Relaxed crystal structures

Tl3CdSbO5 (C2/m), relaxed in r2SCAN+rVV10:
{"group": "C2/m", "cell": {"a": 5.721, "b": 15.873, "c": 8.522, "beta": 103.68}, "sites": [["Tl", "4i", 0.1069, 0, 0.2917], ["Tl", "8j", 0.7049, 0.1638, 0.3738], ["Cd", "4g", 0, 0.1953, 0], ["Sb", "4g", 0, 0.4026, 0], ["O", "4i", 0.4065, 0, 0.1246], ["O", "8j", 0.8944, 0.3154, 0.1378], ["O", "8j", 0.8265, 0.105, 0.1484]]}

Tl3CdSbO4 (P-1), relaxed in r2SCAN+rVV10:
{"group": "P-1", "cell": {"a": 6.686, "b": 6.236, "c": 9.611, "alpha": 69.08, "beta": 99.73, "gamma": 88.02}, "sites": [["Tl", "2i", 0.21, 0.7413, 0.3187], ["Tl", "2i", 0.454, 0.2871, 0.3138], ["Tl", "2i", 0.9487, 0.263, 0.3343], ["Cd", "2i", 0.1205, 0.2574, 0.0079], ["Sb", "2i", 0.6935, 0.8358, 0.2589], ["O", "2i", 0.135, 0.4679, 0.1549], ["O", "2i", 0.8965, 0.9834, 0.1357], ["O", "2i", 0.6793, 0.5925, 0.1768], ["O", "2i", 0.4248, 1.0168, 0.1688]]}

Tl3SbO3 (P63mc), relaxed in r2SCAN+rVV10:
{"group": "P6_3mc", "cell": {"a": 7.746, "c": 5.642}, "sites": [["Tl", "6c", 0.1688, 0.8312, 0], ["Sb", "2b", "1/3", "2/3", 0.4718], ["O", "6c", 0.4547, 0.5453, 0.281]]}

Tl3CdSbO5 (P-1), relaxed in r2SCAN+rVV10:
{"group": "P-1", "cell": {"a": 6.586, "b": 7.635, "c": 7.816, "alpha": 91.65, "beta": 114.84, "gamma": 93.31}, "sites": [["Tl", "2i", 0.401, 0.7533, 0.5697], ["Tl", "2i", 0.0843, 0.2276, 0.3885], ["Tl", "2i", 0.2222, 0.4825, 0.918], ["Cd", "2i", 0.6793, 0.8764, 0.1497], ["Sb", "2i", 0.1792, 0.8728, 0.1315], ["O", "2i", 0.4915, 0.9198, 0.3221], ["O", "2i", 1.0593, 0.9119, 0.325], ["O", "2i", 0.1646, 0.62, 0.1576], ["O", "2i", 0.1486, 0.1343, 0.0726], ["O", "2i", 0.296, 0.8406, 0.9347]]}

Tl3CdSbO5 (P-1), relaxed in r2SCAN+rVV10:
{"group": "P-1", "cell": {"a": 6.583, "b": 7.242, "c": 8.281, "alpha": 96.64, "beta": 109.62, "gamma": 71.69}, "sites": [["Tl", "2i", 0.7439, 0.4214, 0.326], ["Tl", "2i", 0.2282, 0.4065, 0.2451], ["Tl", "2i", 0.2492, 0.9523, 0.4361], ["Cd", "2i", 0.6945, 0.8235, 0.1147], ["Sb", "2i", 0.1942, 0.8, 0.0453], ["O", "2i", 0.4793, 0.7465, 0.2417], ["O", "2i", 0.0552, 0.7614, 0.2158], ["O", "2i", 0.1915, 0.5405, -0.0553], ["O", "2i", 0.1219, 0.0873, 0.1197], ["O", "2i", 0.3598, 0.8466, 0.9007]]}

Tl3CdSbO5 (P-1), relaxed in r2SCAN+rVV10:
{"group": "P-1", "cell": {"a": 5.72, "b": 8.458, "c": 7.905, "alpha": 85.5, "beta": 91.66, "gamma": 71.8}, "sites": [["Tl", "2i", 0.3138, 0.3891, 0.347], ["Tl", "2i", 0.5052, 0.996, 0.281], ["Tl", "2i", 0.1004, 0.7976, 0.4145], ["Cd", "2i", 0.3061, 0.3956, 0.9319], ["Sb", "2i", 0.898, 0.1999, 1.0047], ["O", "2i", 0.8851, -0.0136, 0.1325], ["O", "2i", 0.183, 0.2218, 0.1354], ["O", "2i", 0.3733, 0.7913, 0.1642], ["O", "2i", 0.6481, 0.3547, 0.1337], ["O", "2i", 1.0468, 0.6255, 0.1647]]}

CdIr3Sb3S5 (R3), relaxed in r2SCAN+rVV10:
{"group": "R3", "cell": {"a": 8.442, "c": 11.121}, "sites": [["Cd", "3a", 0, 0, 0.98], ["Ir", "9b", 0.1807, 0.8433, 0.3389], ["Sb", "9b", 0.7351, -0.0026, 0.1371], ["S", "9b", 0.2612, 0.9901, 0.863], ["S", "3a", 0, 0, 0.3623], ["S", "3a", 0, 0, 0.6406]]}

Tl3CdSbO5 (P-1), relaxed in r2SCAN+rVV10:
{"group": "P-1", "cell": {"a": 5.742, "b": 8.376, "c": 8.505, "alpha": 88.86, "beta": 104.14, "gamma": 70.96}, "sites": [["Tl", "2i", 0.1183, 0.9772, 0.2934], ["Tl", "2i", 0.5741, 0.3547, 0.3567], ["Tl", "2i", 0.8145, 0.6995, 0.3866], ["Cd", "2i", 0.8127, 0.3884, -0.001], ["Sb", "2i", 0.5954, 0.8044, -0.0022], ["O", "2i", 0.4185, 0.9831, 0.1271], ["O", "2i", 0.5841, 0.6146, 0.1416], ["O", "2i", 0.2232, 0.3546, 0.1379], ["O", "2i", 0.7321, 0.1971, 0.1492], ["O", "2i", 0.9342, 0.7772, 0.15]]}

Tl3CdSbO5 (P1), relaxed in r2SCAN+rVV10:
{"group": "P1", "cell": {"a": 7.675, "b": 5.998, "c": 8.736, "alpha": 94.96, "beta": 99.68, "gamma": 71.99}, "sites": [["Tl", "1a", 0.205, 0.339, 0.329], ["Tl", "1a", 0.8978, 0.9497, 0.3561], ["Tl", "1a", 0.4249, 0.7244, 0.2986], ["Tl", "1a", 0.5961, 0.308, 0.6859], ["Tl", "1a", 0.2791, 0.9044, 0.6619], ["Tl", "1a", 0.8139, 0.7065, 0.7071], ["Cd", "1a", 0.7199, 0.5064, 0.0575], ["Cd", "1a", 0.1986, 0.4974, 0.9554], ["Sb", "1a", 0.0217, 0.0459, 0.009], ["Sb", "1a", 0.5211, 0.0471, 0.0037], ["O", "1a", 0.2806, 0.0674, 0.0866], ["O", "1a", 0.7539, 1.0529, 0.9253], ["O", "1a", 0.9407, 0.2372, 0.1981], ["O", "1a", 0.0829, 0.7652, 0.139], ["O", "1a", 0.0906, 0.8353, 0.8298], ["O", "1a", 0.954, 0.3486, 0.9024], ["O", "1a", 0.4929, 0.3614, 0.1078], ["O", "1a", 0.6546, 0.8584, 0.1822], ["O", "1a", 0.5349, 0.7503, 0.8758], ["O", "1a", 0.3731, 0.2156, 0.8143]]}
